Relaxed structures from a DFT study of gaseous LaCl2(SH); name: dichloro(sulfanyl)lanthanum

They can include metastable forms and fragments. An ion may have rearranged or come apart. Learned potentials proposed many of the starting structures.

The neutral form of LaCl2(SH) (2 Cl, 1 H, 1 La and 1 S atoms, singlet), relaxed in ωB97X-D3(BJ):
5
pbc="F F F"
La 0.543 -0.086 -0.363
Cl -0.439 1.485 -2.188
Cl 3.024 -0.86 -0.268
S -1.073 -0.622 1.702
H -2.056 0.083 1.116

The cation of LaCl2(SH) (2 Cl, 1 H, 1 La and 1 S atoms, charge +1, doublet), relaxed in ωB97X-D3(BJ):
5
pbc="F F F"
La 0.724 -0.961 -0.949
Cl -0.734 1.011 -1.689
Cl 2.481 -0.079 0.602
S -1.564 -0.466 0.679
H -0.907 0.495 1.357

The anion of LaCl2(SH) (2 Cl, 1 H, 1 La and 1 S atoms, charge -1, doublet), relaxed in ωB97X-D3(BJ):
5
pbc="F F F"
La 0.411 -0.437 -0.541
Cl -0.401 1.567 -2.11
Cl 3.03 -0.918 -0.274
S -1.086 -0.516 1.771
H -1.954 0.304 1.154

The neutral form of LaCl(SH) (1 Cl, 1 H, 1 La and 1 S atoms, doublet), relaxed in ωB97X-D3(BJ):
4
pbc="F F F"
La -0.176 1.184 0.802
Cl -2.041 1.124 -0.957
S 1.456 -0.891 0.588
H 0.76 -1.417 -0.433

The cation of LaCl(SH) (1 Cl, 1 H, 1 La and 1 S atoms, charge +1, singlet), relaxed in ωB97X-D3(BJ):
4
pbc="F F F"
La -0.053 1.119 0.964
Cl -1.936 1.113 -0.662
S 1.391 -0.915 0.354
H 0.598 -1.317 -0.656

The anion of LaCl(SH) (1 Cl, 1 H, 1 La and 1 S atoms, charge -1, singlet), relaxed in ωB97X-D3(BJ):
4
pbc="F F F"
La -0.9 -0.002 -0.011
Cl -2.292 2.062 -0.914
S 1.758 -0.388 0.321
H 1.434 -1.671 0.605
